Relaxed crystal structures

MnInO2(BO3) (P4bm), relaxed in r2SCAN+U:
{"group": "P4bm", "cell": {"a": 5.167, "c": 6.803}, "sites": [["Mn", "2b", 0.5, 0, 0], ["In", "2a", 0, 0, 0.2951], ["B", "2b", 0.5, 0, 0.5462], ["O", "2b", 0.5, 0, 0.7473], ["O", "4c", 0.1629, 0.6629, 0.4455], ["O", "4c", 0.2543, 0.7543, 0.0716]]}

MnInO2(BO3) (P21/c), relaxed in r2SCAN+U:
{"group": "P2_1/c", "cell": {"a": 10.097, "b": 4.889, "c": 7.177, "beta": 115.34}, "sites": [["Mn", "4e", 0.0475, 0.7455, 0.1126], ["In", "4e", 0.6598, 0.7515, 0.7948], ["B", "4e", 0.6594, 0.2513, 0.0456], ["O", "4e", 0.6527, 0.9714, 0.0407], ["O", "4e", 0.7548, 0.3876, 0.2198], ["O", "4e", 0.5668, 0.3986, 0.879], ["O", "4e", 0.8748, 0.5724, 0.9499], ["O", "4e", 0.9535, 0.0773, 0.1289]]}

MnInO2(BO3) (C2/c), relaxed in r2SCAN+U:
{"group": "C2/c", "cell": {"a": 6.157, "b": 8.055, "c": 6.668, "beta": 114.02}, "sites": [["Mn", "4a", 0, 0, 0.5], ["In", "4e", 0.5, 0.1585, 0.25], ["B", "4e", 0.5, 0.1839, 0.75], ["O", "4e", 0, 0.0861, 0.75], ["O", "8f", 0.6735, 0.0664, 0.9116], ["O", "8f", 0.8929, 0.2148, 0.3714]]}

MnInO2(BO3) (P3c1), relaxed in r2SCAN+U:
{"group": "P3c1", "cell": {"a": 4.792, "c": 24.102}, "sites": [["Mn", "2a", 0, 0, 0], ["Mn", "2b", "1/3", "2/3", 0.0011], ["Mn", "2c", "2/3", "1/3", 0.0863], ["In", "2b", "1/3", "2/3", 0.1878], ["In", "2a", 0, 0, 0.2972], ["In", "2c", "2/3", "1/3", 0.405], ["B", "2a", 0, 0, 0.1333], ["B", "2c", "2/3", "1/3", 0.242], ["B", "2b", "1/3", "2/3", 0.3504], ["O", "6d", -0.0007, 0.3365, 0.0445], ["O", "6d", 0.726, 0.0296, 0.1356], ["O", "6d", 0.9538, 0.3338, 0.242], ["O", "6d", 0.0443, 0.6617, 0.35], ["O", "6d", 0.0372, 0.3334, 0.4574]]}

MnInO2(BO3) (P21/c), relaxed in r2SCAN+U:
{"group": "P2_1/c", "cell": {"a": 11.181, "b": 4.738, "c": 12.144, "beta": 96.91}, "sites": [["Mn", "4e", 0.0251, 0.2453, 0.9468], ["Mn", "4e", 0.1114, 0.246, 0.233], ["In", "4e", 0.2585, 0.7488, 0.9351], ["In", "4e", 0.4173, 0.2471, 0.1461], ["B", "4e", 0.2547, 0.7431, 0.1862], ["B", "4e", 0.4195, 0.2525, 0.896], ["O", "4e", 0.4197, 0.5417, 0.8948], ["O", "4e", 0.465, 0.1067, 0.8124], ["O", "4e", 0.3737, 0.1074, 0.9793], ["O", "4e", 0.2509, 0.0359, 0.1914], ["O", "4e", 0.3109, 0.6187, 0.1052], ["O", "4e", 0.2135, 0.5787, 0.2679], ["O", "4e", 0.1547, 0.1197, 0.3778], ["O", "4e", 0.1055, 0.5757, 0.4977], ["O", "4e", 0.0687, 0.0792, 0.5871], ["O", "4e", 0.0144, 0.5819, 0.699]]}

MnInO2(BO3) (P-1), relaxed in r2SCAN+U:
{"group": "P-1", "cell": {"a": 7.444, "b": 4.701, "c": 5.571, "alpha": 91.32, "beta": 60.88, "gamma": 108.54}, "sites": [["Mn", "2i", 0.1936, 0.1219, 0.0226], ["In", "2i", 0.2202, 0.6075, 0.5153], ["B", "2i", 0.5106, 0.2427, 0.2175], ["O", "2i", 0.5297, 0.5449, 0.226], ["O", "2i", 0.6654, 0.1501, 0.2273], ["O", "2i", 0.3271, 0.0316, 0.2341], ["O", "2i", 0.9174, 0.8139, 0.1995], ["O", "2i", 0.0983, 0.3764, 0.2616]]}

MnInO2(BO3) (P3), relaxed in r2SCAN+U:
{"group": "P3", "cell": {"a": 4.801, "c": 24.039}, "sites": [["Mn", "1a", 0, 0, 0], ["Mn", "1b", "1/3", "2/3", 0.0003], ["Mn", "1c", "2/3", "1/3", 0.0847], ["Mn", "1a", 0, 0, 0.1732], ["Mn", "1b", "1/3", "2/3", 0.1741], ["Mn", "1c", "2/3", "1/3", 0.2595], ["In", "1b", "1/3", "2/3", 0.3615], ["In", "1a", 0, 0, 0.4707], ["In", "1c", "2/3", "1/3", 0.5794], ["In", "1b", "1/3", "2/3", 0.688], ["In", "1a", 0, 0, 0.7967], ["In", "1c", "2/3", "1/3", 0.9046], ["B", "1a", 0, 0, 0.3068], ["B", "1c", "2/3", "1/3", 0.4156], ["B", "1b", "1/3", "2/3", 0.5241], ["B", "1a", 0, 0, 0.6328], ["B", "1c", "2/3", "1/3", 0.7414], ["B", "1b", "1/3", "2/3", 0.8499], ["O", "3d", -0.0046, 0.3332, 0.0435], ["O", "3d", 0.3229, 0.333, 0.1328], ["O", "3d", 0.0061, 0.3367, 0.2186], ["O", "3d", 0.727, 0.0308, 0.3092], ["O", "3d", 0.9534, 0.334, 0.4155], ["O", "3d", 0.0459, 0.6641, 0.5239], ["O", "3d", 0.2847, -0.0028, 0.6325], ["O", "3d", 0.379, 0.3302, 0.7411], ["O", "3d", 0.6166, 0.661, 0.8494], ["O", "3d", 0.2949, 0.3335, 0.9568]]}

MnInO2(BO3) (Pnna), relaxed in r2SCAN+U:
{"group": "Pnna", "cell": {"a": 4.836, "b": 4.983, "c": 13.349}, "sites": [["Mn", "4c", 0.25, 0, 0.9453], ["In", "4c", 0.25, 0, 0.3615], ["B", "4d", 0.7616, 0.25, 0.25], ["O", "4d", 0.0434, 0.25, 0.25], ["O", "8e", 0.6144, 0.2622, 0.339], ["O", "8e", 0.0694, 0.2876, 0.4611]]}

MnInO2(BO3) (P-1), relaxed in r2SCAN+U:
{"group": "P-1", "cell": {"a": 4.787, "b": 4.797, "c": 24.247, "alpha": 90.26, "beta": 90.06, "gamma": 119.65}, "sites": [["Mn", "1a", 0, 0, 0], ["Mn", "1b", 0, 0, 0.5], ["Mn", "2i", 0.0037, 0.0068, 0.1948], ["Mn", "2i", 0.3298, 0.659, 0.8045], ["In", "2i", 0.3246, 0.6511, 0.6033], ["In", "2i", 0.334, 0.6702, 0.1046], ["In", "2i", 0.34, 0.6777, 0.2898], ["B", "2i", 0.0078, 0.0134, 0.3454], ["B", "2i", 0.3324, 0.6646, 0.9563], ["B", "2i", 0.3462, 0.6821, 0.4531], ["O", "2i", 0.0132, 0.3025, 0.346], ["O", "2i", 0.0235, 0.3247, 0.7618], ["O", "2i", 0.0314, 0.6943, 0.8495], ["O", "2i", 0.0597, 0.3621, 0.9553], ["O", "2i", 0.0657, 0.7022, 0.4533], ["O", "2i", 0.2806, 0.2686, 0.6539], ["O", "2i", 0.291, 0.0057, 0.3464], ["O", "2i", 0.2968, 0.328, 0.8495], ["O", "2i", 0.3008, 0.9637, 0.7618], ["O", "2i", 0.3019, 0.9378, 0.9555], ["O", "2i", 0.3281, 0.3886, 0.4508], ["O", "2i", 0.3363, 0.3129, 0.2383], ["O", "2i", 0.3379, 0.0408, 0.1505], ["O", "2i", 0.3569, 0.0394, 0.547], ["O", "2i", 0.3638, 0.3055, 0.0446]]}
